Relaxed crystal structures

Cr3Mn8Si8 (Pnma), relaxed in r2SCAN:
{"group": "Pnma", "cell": {"a": 12.745, "b": 4.831, "c": 15.2}, "sites": [["Cr", "4c", 0.0739, 0.25, 0.1944], ["Cr", "4c", 0.246, 0.25, 0.4719], ["Cr", "4c", 0.3674, 0.25, 0.0423], ["Mn", "4c", 0.1248, 0.25, 0.9978], ["Mn", "4c", 0.1313, 0.25, 0.6541], ["Mn", "4c", 0.3116, 0.25, 0.7482], ["Mn", "4c", 0.4485, 0.25, 0.5945], ["Mn", "8d", 0.0606, 0.0005, 0.3774], ["Mn", "8d", 0.1334, 0.0037, 0.8275], ["Si", "4c", 0.0514, 0.25, 0.5146], ["Si", "4c", 0.2077, 0.25, 0.306], ["Si", "4c", 0.274, 0.25, 0.9018], ["Si", "4c", 0.417, 0.25, 0.1979], ["Si", "4c", 0.4519, 0.25, 0.4374], ["Si", "4c", 0.494, 0.25, 0.7452], ["Si", "8d", 0.2193, 0.0056, 0.1169]]}
